Relaxed point defects in LiMg2Al5Te10 (I-4)

Each is one defect in a periodic cell, named by the atoms that it adds and removes. Nearby atoms may have rearranged, and its site needn't be the most stable one. Unless it was free, the lattice is the bulk crystal's, which may come from another functional.

One Te vacancy (Al20Li4Mg8Te39, charge +2), relaxed in r2SCAN+rVV10:
71
Lattice="0 0 11.7602 13.9355 0 0 0 13.9355 0" pbc="T T T"
Li 0.022 0.007 0
Mg 5.697 11.002 0.108
Al 9.812 12.518 0.112
Al 4.193 1.314 0.155
Mg 8.381 2.737 0.192
Te 0.666 4.781 1.381
Te 13.314 9.154 1.517
Te 3.338 10.458 1.525
Te 2.179 0.627 1.615
Te 8.944 7.715 1.625
Te 11.795 13.292 1.582
Te 6.143 2.12 1.689
Te 10.607 3.45 1.669
Te 7.821 11.796 1.667
Al 1.441 2.733 2.922
Li 0.016 6.933 2.866
Al 9.731 5.535 2.97
Al 12.517 11.236 2.973
Al 6.98 13.922 2.974
Al 3.958 8.869 3.413
Te 9.133 0.813 4.229
Te 13.255 1.988 4.295
Te 3.503 3.721 4.252
Te 7.618 4.836 4.277
Te 6.288 9.138 4.345
Te 10.42 10.298 4.26
Te 0.739 11.963 4.299
Te 4.835 13.114 4.268
Te 11.81 6.331 4.43
Te 2.036 7.607 4.56
Al 8.418 2.829 5.738
Mg 4.093 1.418 5.771
Mg 9.876 12.573 5.79
Al 0.029 0.006 5.885
Li 6.95 6.929 5.925
Al 11.103 8.401 5.94
Al 5.569 11.178 5.86
Mg 12.551 4.077 5.972
Al 2.852 5.514 6.049
Mg 1.325 9.927 6.097
Te 6.368 2.15 7.268
Te 7.648 11.82 7.349
Te 9.131 7.632 7.444
Te 1.991 0.718 7.476
Te 10.3 3.504 7.459
Te 4.801 6.32 7.53
Te 13.013 9.214 7.534
Te 3.673 10.439 7.528
Te 11.993 13.224 7.478
Te 0.784 4.918 7.602
Al 11.225 1.434 8.792
Al 5.593 4.192 8.755
Al 13.85 7.122 8.812
Al 8.436 9.74 8.773
Al 2.757 12.527 8.848
Li 6.973 0.037 8.858
Te 3.639 3.125 10.101
Te 7.765 4.794 10.147
Te 2.102 7.766 10.124
Te 6.287 8.872 10.113
Te 13.272 2.212 10.211
Te 11.777 6.186 10.165
Te 10.472 10.623 10.174
Te 0.666 11.76 10.18
Te 9.179 0.63 10.306
Te 4.845 13.204 10.352
Mg 1.8 5.028 10.613
Al 7.6 7.024 11.324
Al 12.443 4.152 11.721
Mg 11.137 8.413 11.714
Al 1.36 9.761 11.665

One Te vacancy (Al20Li4Mg8Te39, charge -2), relaxed in r2SCAN+rVV10:
71
Lattice="0 0 11.7602 13.9355 0 0 0 13.9355 0" pbc="T T T"
Al 4.16 1.452 0.036
Al 6.995 7.037 0
Mg 8.269 2.769 0.08
Al 9.355 12.125 0.107
Li 13.754 13.898 0.055
Mg 6.602 11.565 0.627
Te 2.127 0.691 1.497
Te 0.629 4.787 1.458
Te 13.367 9.139 1.478
Te 3.536 10.537 1.473
Te 11.516 13.105 1.508
Te 10.586 3.433 1.58
Te 5.033 6.29 1.605
Te 9.017 7.679 1.574
Te 6.067 2.129 1.656
Al 6.615 13.543 2.643
Al 1.426 2.713 2.939
Al 9.723 5.524 2.904
Al 4.283 8.495 2.86
Al 12.473 11.208 2.929
Li 0.04 6.973 2.958
Te 8.803 0.639 4.103
Te 6.353 9.301 4.22
Te 13.229 1.94 4.287
Te 3.489 3.644 4.3
Te 7.647 4.783 4.26
Te 10.42 10.282 4.292
Te 0.702 11.974 4.252
Te 11.774 6.324 4.409
Te 2.241 7.661 4.389
Te 4.609 13.178 4.448
Al 8.364 2.698 5.656
Li 6.974 7.036 5.749
Al 5.49 11.178 5.833
Mg 9.757 12.582 5.755
Mg 12.546 4.086 5.934
Mg 1.434 9.871 5.937
Al 0.01 13.909 5.903
Mg 4.054 1.446 5.952
Al 2.848 5.595 5.95
Al 11.078 8.374 5.974
Te 6.346 2.215 7.352
Te 10.257 3.434 7.371
Te 4.844 6.366 7.428
Te 9.087 7.577 7.432
Te 13.159 9.054 7.44
Te 7.606 11.731 7.365
Te 11.916 13.227 7.427
Te 0.823 4.863 7.464
Te 1.929 0.679 7.582
Te 3.648 10.391 7.556
Li 6.983 0.015 8.835
Al 11.131 1.41 8.821
Al 5.583 4.293 8.817
Al 0.016 6.966 8.829
Al 8.457 9.663 8.866
Al 2.816 12.491 8.921
Te 10.617 10.566 10.009
Te 3.48 3.377 10.11
Te 11.81 6.144 10.12
Te 13.244 2.163 10.156
Te 7.696 5.018 10.204
Te 2.131 7.771 10.167
Te 0.684 11.762 10.21
Te 9.151 0.58 10.333
Te 4.884 13.257 10.409
Te 6.392 9.222 10.458
Mg 11.147 8.402 11.638
Al 12.49 4.125 11.662
Mg 2.891 5.582 11.708
Al 1.529 9.833 11.721

One Te vacancy (Al20Li4Mg8Te39, charge +1, atomic moments summing to 0.3 μB), relaxed in r2SCAN+rVV10:
71
Lattice="0 0 11.7602 13.9355 0 0 0 13.9355 0" pbc="T T T"
Mg 10.985 8.389 0.006
Al 4.188 1.317 0.141
Mg 5.709 10.976 0.075
Al 9.818 12.521 0.106
Mg 8.354 2.803 0.164
Te 0.649 4.786 1.409
Te 13.268 9.152 1.481
Te 3.335 10.496 1.518
Te 2.173 0.624 1.605
Te 11.797 13.296 1.587
Te 6.142 2.109 1.681
Te 10.577 3.459 1.689
Te 8.867 7.71 1.714
Te 7.82 11.797 1.654
Al 1.434 2.725 2.92
Li 13.92 6.963 2.87
Al 9.705 5.574 2.97
Al 12.516 11.229 2.965
Al 6.982 13.914 2.966
Al 3.978 8.913 3.406
Te 9.125 0.801 4.242
Te 13.256 1.966 4.297
Te 3.496 3.703 4.253
Te 7.618 4.808 4.299
Te 6.306 9.14 4.348
Te 10.432 10.315 4.277
Te 0.733 11.948 4.307
Te 4.84 13.104 4.269
Te 11.805 6.326 4.444
Te 2.061 7.601 4.519
Mg 4.105 1.407 5.771
Al 8.414 2.815 5.76
Mg 9.871 12.571 5.818
Li 6.944 6.909 5.92
Al 11.094 8.399 5.945
Al 5.589 11.174 5.871
Al 0.029 13.926 5.895
Mg 12.552 4.069 5.956
Al 2.86 5.518 6.039
Mg 1.321 9.888 6.081
Te 6.352 2.148 7.28
Te 9.113 7.651 7.432
Te 7.655 11.815 7.37
Te 1.997 0.707 7.476
Te 10.319 3.499 7.454
Te 4.795 6.314 7.529
Te 13.011 9.212 7.541
Te 3.664 10.425 7.509
Te 11.998 13.223 7.502
Te 0.775 4.935 7.581
Al 11.23 1.444 8.802
Al 5.61 4.202 8.793
Al 13.842 7.125 8.835
Al 8.374 9.713 8.846
Al 2.769 12.51 8.842
Li 6.992 0.044 8.861
Te 3.62 3.132 10.105
Te 7.743 4.8 10.142
Te 6.244 8.855 10.135
Te 13.277 2.223 10.235
Te 11.777 6.192 10.196
Te 2.097 7.724 10.155
Te 10.458 10.625 10.182
Te 0.681 11.739 10.18
Te 9.191 0.652 10.326
Te 4.852 13.207 10.344
Mg 1.69 4.962 10.585
Al 8.176 7.243 10.955
Al 1.361 9.738 11.679
Al 12.42 4.155 11.754
Li 0.022 13.924 11.754

One Li vacancy (Al20Li3Mg8Te40, charge -1), relaxed in r2SCAN+rVV10:
71
Lattice="0 0 11.7602 13.9355 0 0 0 13.9355 0" pbc="T T T"
Al 6.966 6.967 0.013
Al 4.131 1.432 0.082
Mg 8.367 2.871 0.07
Mg 5.568 11.07 0.071
Al 9.8 12.504 0.082
Te 2.16 0.68 1.584
Te 6.161 2.12 1.605
Te 10.602 3.483 1.599
Te 0.568 4.899 1.569
Te 4.988 6.246 1.589
Te 8.946 7.685 1.586
Te 13.364 9.032 1.574
Te 3.332 10.45 1.597
Te 7.774 11.811 1.61
Te 11.775 13.249 1.578
Al 6.967 -0.001 2.94
Al 1.393 2.782 2.913
Al 12.541 11.151 2.914
Al 9.749 5.573 2.966
Al 4.184 8.361 2.965
Te 9.09 0.807 4.271
Te 13.216 1.979 4.293
Te 3.482 3.635 4.28
Te 7.648 4.809 4.298
Te 11.868 6.399 4.306
Te 2.067 7.539 4.308
Te 6.284 9.13 4.296
Te 10.45 10.301 4.281
Te 0.72 11.958 4.29
Te 4.842 13.131 4.271
Mg 4.098 1.401 5.808
Al 8.397 2.835 5.795
Al 5.534 11.102 5.795
Mg 9.835 12.536 5.809
Mg 12.542 4.188 5.882
Al 2.797 5.585 5.925
Li 6.968 6.97 5.883
Al 11.135 8.349 5.925
Mg 1.391 9.748 5.883
Al 13.934 13.934 5.865
Te 7.606 11.741 7.35
Te 6.327 2.191 7.351
Te 4.78 6.321 7.442
Te 9.155 7.612 7.445
Te 1.967 0.703 7.472
Te 10.316 3.51 7.461
Te 0.803 4.844 7.483
Te 13.131 9.085 7.481
Te 3.617 10.42 7.463
Te 11.967 13.225 7.475
Li 6.969 -0.001 8.819
Al 11.23 1.443 8.808
Al 5.521 4.263 8.83
Al -0.001 6.966 8.819
Al 8.411 9.671 8.831
Al 2.703 12.487 8.808
Te 13.288 2.188 10.194
Te 3.452 3.352 10.176
Te 7.674 5.001 10.163
Te 11.813 6.165 10.156
Te 2.121 7.773 10.155
Te 6.259 8.937 10.167
Te 10.479 10.586 10.176
Te 0.644 11.748 10.198
Te 9.158 0.642 10.29
Te 4.774 13.298 10.287
Al 12.551 4.169 11.712
Al 1.38 9.765 11.714
Li 0.002 0.002 11.755
Mg 2.779 5.577 11.757
Mg 11.156 8.361 11.756

One Mg vacancy (Al20Li4Mg7Te40, charge -1, atomic moments summing to 0.6 μB), relaxed in r2SCAN+rVV10:
71
Lattice="0 0 11.7602 13.9355 0 0 0 13.9355 0" pbc="T T T"
Al 4.166 1.372 0.024
Li 0.008 13.919 0.004
Mg 8.343 2.852 0.058
Al 9.754 12.482 0.108
Te 3.533 10.442 1.41
Te 7.653 11.732 1.433
Te 0.63 4.804 1.463
Te 13.31 9.148 1.47
Te 2.182 0.679 1.576
Te 6.148 2.122 1.602
Te 10.605 3.463 1.597
Te 5.008 6.219 1.594
Te 8.941 7.676 1.592
Te 11.752 13.268 1.577
Al 6.942 13.851 2.812
Al 1.429 2.736 2.945
Al 9.684 5.537 2.924
Al 4.247 8.428 2.856
Al 12.514 11.207 2.948
Li 0.001 6.98 2.963
Te 9.049 0.752 4.209
Te 4.841 13.111 4.239
Te 13.234 1.968 4.302
Te 3.494 3.652 4.306
Te 7.623 4.779 4.308
Te 6.304 9.139 4.295
Te 10.41 10.314 4.261
Te 0.742 11.954 4.262
Te 11.735 6.342 4.425
Te 2.202 7.629 4.403
Mg 4.123 1.368 5.8
Al 8.374 2.767 5.76
Al 5.537 11.109 5.79
Mg 9.795 12.546 5.82
Mg 12.55 4.115 5.949
Li 6.976 6.984 5.866
Al 0.034 13.917 5.88
Al 2.836 5.586 5.977
Al 11.072 8.414 5.972
Mg 1.421 9.838 5.958
Te 6.335 2.158 7.357
Te 10.287 3.457 7.444
Te 7.59 11.755 7.363
Te 1.998 0.696 7.475
Te 0.811 4.869 7.494
Te 4.827 6.341 7.481
Te 9.11 7.643 7.489
Te 13.124 9.096 7.471
Te 3.65 10.453 7.504
Te 11.972 13.201 7.452
Al 11.209 1.401 8.807
Al 5.553 4.241 8.827
Al 13.928 6.985 8.829
Al 8.354 9.704 8.904
Al 2.795 12.535 8.906
Li 6.876 13.893 8.906
Te 3.478 3.333 10.148
Te 11.792 6.162 10.136
Te 10.495 10.614 10.149
Te 13.278 2.171 10.175
Te 7.689 5.017 10.16
Te 2.111 7.789 10.152
Te 0.656 11.753 10.178
Te 9.15 0.627 10.285
Te 6.261 9.139 10.39
Te 4.806 13.164 10.456
Al 12.506 4.148 11.666
Mg 2.871 5.586 11.678
Al 6.945 7.002 11.743
Mg 11.079 8.372 11.695
Al 1.479 9.829 11.725

One Al vacancy (Al19Li4Mg8Te40, charge -3), relaxed in r2SCAN+rVV10:
71
Lattice="0 0 11.7602 13.9355 0 0 0 13.9355 0" pbc="T T T"
Al 6.964 6.969 -0.001
Al 4.133 1.413 0.097
Mg 8.364 2.859 0.112
Mg 5.574 11.083 0.112
Al 9.798 12.525 0.094
Te 0.655 4.819 1.423
Te 13.279 9.109 1.419
Te 2.163 0.702 1.592
Te 6.155 2.123 1.635
Te 10.62 3.488 1.617
Te 4.986 6.247 1.58
Te 8.948 7.685 1.574
Te 3.318 10.445 1.613
Te 7.782 11.814 1.64
Te 11.774 13.228 1.582
Al 9.725 5.559 2.946
Li 0.005 6.967 2.93
Al 4.211 8.376 2.947
Al 6.967 0.001 2.982
Al 1.314 2.747 3.018
Al 12.619 11.183 3.009
Te 9.111 0.795 4.265
Te 3.504 3.633 4.271
Te 7.646 4.804 4.302
Te 6.289 9.138 4.3
Te 10.429 10.306 4.27
Te 0.635 12.031 4.34
Te 4.826 13.149 4.272
Te 13.303 1.906 4.361
Te 11.768 6.34 4.448
Te 2.17 7.602 4.455
Al 8.436 2.818 5.797
Al 5.499 11.122 5.798
Mg 3.982 1.369 5.903
Mg 12.572 3.986 5.861
Li 6.97 6.972 5.878
Mg 1.365 9.962 5.857
Mg 9.957 12.574 5.894
Al 2.817 5.501 5.961
Al 11.119 8.437 5.958
Te 6.339 2.17 7.309
Te 7.6 11.766 7.303
Te 1.903 0.631 7.403
Te 12.03 13.298 7.408
Te 10.304 3.505 7.486
Te 0.792 4.828 7.493
Te 4.803 6.29 7.454
Te 9.136 7.645 7.457
Te 13.145 9.111 7.485
Te 3.632 10.429 7.488
Al 11.187 1.316 8.742
Al 2.752 12.621 8.744
Li 6.972 -0.001 8.826
Al 5.56 4.213 8.811
Al 0.001 6.972 8.776
Al 8.375 9.724 8.809
Te 3.488 3.318 10.142
Te 11.814 6.157 10.118
Te 2.124 7.784 10.12
Te 10.445 10.621 10.14
Te 13.23 2.166 10.17
Te 7.687 4.991 10.179
Te 6.247 8.951 10.18
Te 0.706 11.777 10.171
Te 9.114 0.659 10.336
Te 4.825 13.284 10.335
Mg 2.854 5.573 11.647
Mg 11.078 8.364 11.642
Al 12.523 4.138 11.661
Al 1.41 9.803 11.66
Li 0.002 0.003 11.759

One Al vacancy (Al19Li4Mg8Te40, charge -2, atomic moments summing to 0.6 μB), relaxed in r2SCAN+rVV10:
71
Lattice="0 0 11.7602 13.9355 0 0 0 13.9355 0" pbc="T T T"
Al 4.122 1.408 0.097
Mg 8.38 2.848 0.113
Mg 5.555 11.092 0.099
Al 9.813 12.532 0.096
Te 0.649 4.787 1.442
Te 13.285 9.154 1.45
Te 2.153 0.69 1.601
Te 6.152 2.122 1.621
Te 10.641 3.467 1.635
Te 4.975 6.246 1.568
Te 8.948 7.682 1.571
Te 3.299 10.462 1.622
Te 7.779 11.82 1.615
Te 11.785 13.25 1.602
Al 9.72 5.556 2.936
Li 0.002 6.97 2.909
Al 4.21 8.376 2.935
Al 6.97 0.003 2.962
Al 1.362 2.74 3.036
Al 12.59 11.212 3.047
Te 9.105 0.795 4.268
Te 3.534 3.643 4.276
Te 7.639 4.805 4.291
Te 6.291 9.134 4.288
Te 10.417 10.307 4.281
Te 4.835 13.141 4.263
Te 13.341 1.899 4.436
Te 11.765 6.358 4.427
Te 2.168 7.582 4.434
Te 0.669 12.018 4.389
Al 8.43 2.827 5.786
Al 5.507 11.112 5.788
Mg 4.054 1.383 5.872
Mg 12.549 4.048 5.87
Li 6.971 6.971 5.877
Mg 1.376 9.886 5.879
Mg 9.894 12.558 5.894
Al 2.825 5.507 5.969
Al 11.108 8.43 5.968
Te 1.907 0.653 7.349
Te 6.356 2.166 7.325
Te 7.58 11.764 7.325
Te 12.025 13.306 7.357
Te 10.295 3.531 7.478
Te 0.794 4.829 7.491
Te 4.806 6.292 7.463
Te 9.132 7.641 7.468
Te 13.138 9.097 7.492
Te 3.633 10.415 7.478
Al 11.195 1.352 8.714
Al 2.723 12.581 8.714
Al 5.561 4.211 8.818
Al 0 6.965 8.795
Al 8.377 9.721 8.822
Li 6.971 13.934 8.847
Te 3.472 3.298 10.127
Te 11.816 6.161 10.145
Te 2.123 7.784 10.131
Te 10.462 10.636 10.132
Te 13.239 2.158 10.152
Te 7.686 4.98 10.19
Te 6.248 8.953 10.185
Te 0.682 11.784 10.155
Te 9.145 0.657 10.317
Te 4.779 13.291 10.303
Mg 2.842 5.558 11.646
Al 12.525 4.125 11.661
Mg 11.086 8.384 11.659
Al 1.404 9.812 11.658
Li 0 0.005 11.755
Al 6.962 6.966 11.758

One interstitial Te atom (Al20Li4Mg8Te41, charge -2), loosely relaxed in r2SCAN+rVV10:
73
Lattice="0 0 11.7602 13.9355 0 0 0 13.9355 0" pbc="T T T"
Mg 8.431 2.956 0.043
Al 12.544 4.126 0.025
Al 4.289 1.519 0.138
Mg 2.937 5.59 0.1
Mg 5.495 11.08 0.099
Li 0.073 13.849 0.065
Te 13.179 9.028 1.271
Te 8.993 7.592 1.4
Te 7.777 11.943 1.412
Te 2.256 0.767 1.541
Te 0.66 4.84 1.546
Te 11.77 13.196 1.568
Te 6.304 2.229 1.671
Te 10.636 3.463 1.683
Te 5.067 6.276 1.701
Te 3.246 10.47 1.654
Al 11.819 10.855 2.674
Al 7.263 0.095 2.903
Al 1.439 2.765 3.006
Al 9.755 5.592 2.953
Li 0.007 7.062 2.97
Al 4.132 8.386 3.008
Te 9.606 10.106 3.911
Te 5.18 13.151 4.161
Te 9.333 0.815 4.312
Te 3.538 3.575 4.33
Te 13.263 2.089 4.408
Te 7.709 4.829 4.352
Te 11.764 6.505 4.422
Te 6.201 9.089 4.355
Te 2.111 7.691 4.561
Te 1.689 12.778 4.667
Te 12.893 10.732 4.994
Mg 3.595 0.999 5.596
Mg 10.172 12.323 5.59
Al 8.425 2.782 5.809
Al 11.211 8.798 5.766
Al 5.67 11.176 5.806
Mg 12.571 4.303 5.961
Al 2.853 5.536 5.972
Li 7.107 7.007 5.957
Mg 1.455 10.149 6.088
Al 0.222 0.276 6.154
Te 6.226 2.156 7.167
Te 7.78 11.85 7.263
Te 4.846 6.33 7.434
Te 9.335 7.789 7.425
Te 10.312 3.582 7.47
Te 0.915 4.707 7.539
Te 12.028 13.371 7.506
Te 3.802 10.58 7.585
Te 13.322 8.83 7.721
Te 2.054 1.036 7.924
Li 6.986 0.075 8.719
Al 5.636 4.217 8.719
Al 11.25 1.538 8.827
Al 8.42 9.779 8.776
Al 2.821 12.66 8.885
Al 0.185 6.788 8.961
Te 7.743 5.047 10.083
Te 11.891 5.985 10.101
Te 10.516 10.68 10.071
Te 9.145 0.744 10.232
Te 6.289 8.994 10.165
Te 0.738 11.771 10.166
Te 13.274 2.126 10.341
Te 3.652 3.459 10.268
Te 2.279 7.726 10.254
Te 4.904 13.37 10.37
Mg 11.061 8.277 11.382
Al 6.932 6.957 11.705
Al 1.407 9.767 11.659
Al 9.831 12.595 11.719

One interstitial Te atom (Al20Li4Mg8Te41, charge -1, atomic moments summing to 0.6 μB), loosely relaxed in r2SCAN+rVV10:
73
Lattice="0 0 11.7602 13.9355 0 0 0 13.9355 0" pbc="T T T"
Al 12.561 4.112 0.016
Al 4.262 1.503 0.146
Mg 8.424 2.931 0.075
Mg 2.923 5.599 0.067
Mg 5.509 11.07 0.079
Li 0.062 13.869 0.062
Te 13.185 9.023 1.222
Te 8.996 7.613 1.439
Te 0.669 4.842 1.547
Te 7.737 11.922 1.495
Te 2.244 0.739 1.574
Te 3.248 10.483 1.61
Te 11.741 13.217 1.557
Te 6.265 2.22 1.678
Te 10.651 3.452 1.682
Te 5.048 6.299 1.686
Al 11.829 10.856 2.579
Al 9.766 5.584 2.944
Al 7.113 0.077 2.96
Al 1.47 2.768 3
Li 0.009 7.084 2.954
Al 4.138 8.42 2.984
Te 9.682 10.087 3.953
Te 9.244 0.792 4.299
Te 3.562 3.686 4.291
Te 7.708 4.831 4.332
Te 6.203 9.162 4.324
Te 4.974 13.215 4.258
Te 13.301 2.014 4.365
Te 11.789 6.467 4.421
Te 2.116 7.708 4.541
Te 1.493 12.412 4.556
Te 12.845 10.794 4.924
Mg 10.156 12.366 5.611
Mg 4.122 1.418 5.845
Al 8.496 2.822 5.785
Al 11.205 8.692 5.838
Al 5.617 11.198 5.825
Mg 12.608 4.236 5.925
Li 7.078 7.03 5.912
Al 2.851 5.583 5.981
Al 0.269 0.181 6.057
Mg 1.447 10.01 6.165
Te 7.765 11.843 7.247
Te 6.394 2.218 7.316
Te 4.857 6.35 7.441
Te 9.282 7.746 7.438
Te 10.363 3.578 7.466
Te 0.911 4.73 7.525
Te 12.07 13.365 7.479
Te 3.802 10.533 7.618
Te 2.133 0.966 7.748
Te 13.247 8.882 7.729
Li 7.022 0.017 8.765
Al 11.292 1.523 8.824
Al 5.619 4.281 8.805
Al 8.399 9.77 8.769
Al 0.125 6.795 8.943
Al 2.844 12.635 8.873
Te 7.747 5.05 10.14
Te 11.858 5.977 10.109
Te 10.47 10.691 10.087
Te 0.729 11.803 10.138
Te 9.17 0.745 10.238
Te 2.236 7.73 10.209
Te 6.28 8.979 10.162
Te 13.33 2.136 10.309
Te 3.599 3.426 10.25
Te 4.905 13.374 10.368
Mg 11.024 8.277 11.379
Al 1.408 9.789 11.614
Al 6.943 6.979 11.733
Al 9.773 12.598 11.751

One interstitial Mg atom (Al20Li4Mg9Te40, charge +2), loosely relaxed in r2SCAN+rVV10:
73
Lattice="0 0 11.7602 13.9355 0 0 0 13.9355 0" pbc="T T T"
Al 4.232 1.469 0.01
Al 6.988 6.968 0.007
Mg 8.373 2.879 0.07
Al 9.797 12.512 0.068
Te 2.066 0.823 1.4
Te 0.625 4.8 1.448
Te 3.413 10.296 1.441
Te 13.299 9.126 1.458
Te 6.149 2.155 1.635
Te 10.606 3.464 1.619
Te 5.006 6.218 1.583
Te 8.937 7.703 1.601
Te 7.795 11.799 1.633
Te 11.755 13.294 1.59
Al 7.056 0.039 2.871
Al 9.686 5.551 2.927
Li 13.926 6.953 2.941
Al 12.429 11.172 2.881
Mg 2.765 12.569 2.897
Al 1.378 2.814 3.019
Al 4.282 8.29 3.005
Te 9.12 0.825 4.264
Te 13.184 1.965 4.283
Te 3.511 3.653 4.265
Te 7.605 4.798 4.278
Te 6.346 9.157 4.279
Te 10.414 10.285 4.284
Te 11.755 6.332 4.405
Te 2.171 7.588 4.416
Te 4.991 13.216 4.427
Te 0.569 11.877 4.451
Al 8.399 2.85 5.779
Mg 9.825 12.547 5.798
Mg 4.105 1.52 5.922
Li 6.981 6.958 5.874
Al 5.572 11.029 5.868
Al 13.894 0.083 5.955
Mg 12.522 4.128 5.959
Al 2.82 5.535 5.992
Al 11.106 8.372 5.964
Mg 1.402 9.697 6.063
Te 6.367 2.209 7.373
Te 4.798 6.334 7.449
Te 7.623 11.739 7.361
Te 1.966 0.733 7.496
Te 10.28 3.517 7.482
Te 0.805 4.812 7.496
Te 9.145 7.593 7.456
Te 13.096 9.068 7.529
Te 3.64 10.427 7.52
Te 11.943 13.215 7.493
Li 6.983 0.003 8.805
Al 11.177 1.439 8.807
Al 5.586 4.288 8.832
Al 13.905 6.926 8.821
Al 8.419 9.66 8.828
Al 2.72 12.519 8.815
Te 13.26 2.195 10.149
Te 3.491 3.357 10.128
Te 11.778 6.143 10.138
Te 2.116 7.761 10.104
Te 6.261 8.909 10.14
Te 7.721 5.016 10.175
Te 10.481 10.606 10.158
Te 0.635 11.781 10.161
Te 9.13 0.641 10.307
Te 4.797 13.302 10.284
Al 1.335 9.757 11.584
Al 12.479 4.142 11.67
Mg 2.855 5.586 11.688
Mg 11.054 8.338 11.672
Mg 5.708 11.086 11.732
Li 13.8 13.934 11.663

One interstitial Al atom (Al21Li4Mg8Te40, charge +3), loosely relaxed in r2SCAN+rVV10:
73
Lattice="0 0 11.7602 13.9355 0 0 0 13.9355 0" pbc="T T T"
Al 4.262 1.415 0.015
Al 7.009 6.958 0.026
Mg 8.388 2.861 0.088
Al 9.805 12.489 0.091
Te 2.095 0.685 1.472
Te 0.649 4.694 1.454
Te 13.311 9.08 1.469
Te 3.396 10.385 1.512
Te 6.139 2.147 1.649
Te 4.997 6.263 1.594
Te 8.948 7.695 1.626
Te 11.755 13.285 1.629
Te 10.61 3.44 1.651
Te 7.808 11.762 1.67
Al 7.034 0.015 2.844
Al 9.688 5.536 2.948
Li 0.007 6.872 2.928
Al 12.464 11.145 2.852
Al 2.773 12.543 2.928
Al 1.383 2.761 3.084
Al 4.289 8.294 3.068
Te 9.055 0.791 4.29
Te 13.172 1.94 4.309
Te 3.524 3.631 4.277
Te 7.597 4.786 4.289
Te 6.367 9.139 4.31
Te 10.494 10.274 4.31
Te 11.77 6.309 4.416
Te 2.17 7.553 4.426
Te 0.677 11.882 4.421
Te 4.894 13.161 4.395
Al 8.387 2.844 5.797
Mg 9.834 12.527 5.798
Mg 4.093 1.517 5.949
Li 6.997 6.918 5.924
Al 5.561 10.981 5.905
Al 13.916 0.093 5.988
Mg 12.524 4.123 5.995
Al 2.826 5.506 6.022
Al 11.137 8.341 5.99
Mg 1.431 9.643 6.087
Te 6.362 2.175 7.39
Te 7.618 11.741 7.358
Te 1.975 0.729 7.533
Te 10.283 3.476 7.5
Te 0.814 4.797 7.53
Te 4.795 6.297 7.491
Te 9.163 7.586 7.482
Te 11.965 13.167 7.492
Te 13.115 9.073 7.553
Te 3.64 10.394 7.557
Al 11.194 1.399 8.817
Al 0 6.929 8.849
Al 8.414 9.656 8.837
Al 2.717 12.498 8.829
Li 7.007 13.926 8.824
Al 5.57 4.241 8.871
Te 13.275 2.164 10.162
Te 3.461 3.309 10.173
Te 7.712 4.991 10.196
Te 11.812 6.126 10.16
Te 2.148 7.758 10.156
Te 6.259 8.889 10.158
Te 10.481 10.597 10.167
Te 0.625 11.773 10.17
Te 9.146 0.617 10.331
Te 4.811 13.266 10.282
Al 1.312 9.758 11.597
Al 12.472 4.103 11.685
Mg 2.862 5.56 11.719
Mg 11.047 8.32 11.675
Mg 5.746 11.078 11.74
Li 13.755 13.896 11.672

One interstitial Al atom (Al21Li4Mg8Te40, charge +2, atomic moments summing to 0.5 μB), relaxed in r2SCAN+rVV10:
73
Lattice="0 0 11.7602 13.9355 0 0 0 13.9355 0" pbc="T T T"
Al 4.243 1.444 0.037
Al 7.002 6.942 0.017
Mg 5.714 11.06 0.002
Mg 8.374 2.866 0.093
Al 9.797 12.488 0.092
Te 2.057 0.832 1.426
Te 0.627 4.795 1.464
Te 13.297 9.101 1.478
Te 3.429 10.208 1.453
Te 10.612 3.448 1.639
Te 5.038 6.154 1.596
Te 8.944 7.683 1.617
Te 11.747 13.277 1.622
Te 6.158 2.138 1.663
Te 7.804 11.776 1.665
Al 7.086 0.027 2.896
Al 9.691 5.534 2.948
Al 12.417 11.146 2.897
Al 2.784 12.548 2.895
Al 1.373 2.82 3.049
Li 13.929 6.934 2.962
Al 4.302 8.218 3.022
Te 9.149 0.816 4.285
Te 13.179 1.951 4.299
Te 3.516 3.637 4.286
Te 7.614 4.781 4.306
Te 6.354 9.123 4.293
Te 10.411 10.253 4.305
Te 11.762 6.309 4.426
Te 2.178 7.554 4.436
Te 0.556 11.863 4.463
Te 5.026 13.213 4.459
Al 8.405 2.831 5.805
Mg 9.833 12.525 5.813
Mg 4.1 1.505 5.944
Li 7 6.935 5.909
Al 5.577 11.003 5.876
Al 13.892 0.07 5.974
Mg 12.521 4.106 5.983
Al 2.823 5.51 6.019
Al 11.113 8.347 5.989
Mg 1.417 9.675 6.072
Te 6.367 2.183 7.39
Te 7.625 11.718 7.373
Te 1.966 0.714 7.517
Te 10.285 3.494 7.51
Te 0.808 4.781 7.519
Te 4.805 6.312 7.47
Te 9.159 7.571 7.493
Te 13.11 9.049 7.542
Te 3.649 10.409 7.534
Te 11.948 13.193 7.516
Al 11.178 1.416 8.838
Al 13.916 6.902 8.836
Al 2.725 12.499 8.832
Li 6.988 13.915 8.821
Al 5.587 4.262 8.851
Al 8.424 9.644 8.85
Te 2.131 7.732 10.117
Te 13.266 2.165 10.182
Te 3.492 3.324 10.151
Te 7.73 4.992 10.181
Te 11.788 6.122 10.152
Te 6.263 8.887 10.16
Te 10.49 10.592 10.176
Te 0.65 11.75 10.19
Te 9.127 0.62 10.336
Te 4.801 13.275 10.31
Al 1.34 9.715 11.604
Al 12.483 4.123 11.689
Mg 2.87 5.562 11.707
Mg 11.06 8.318 11.685
Li 13.776 13.889 11.681
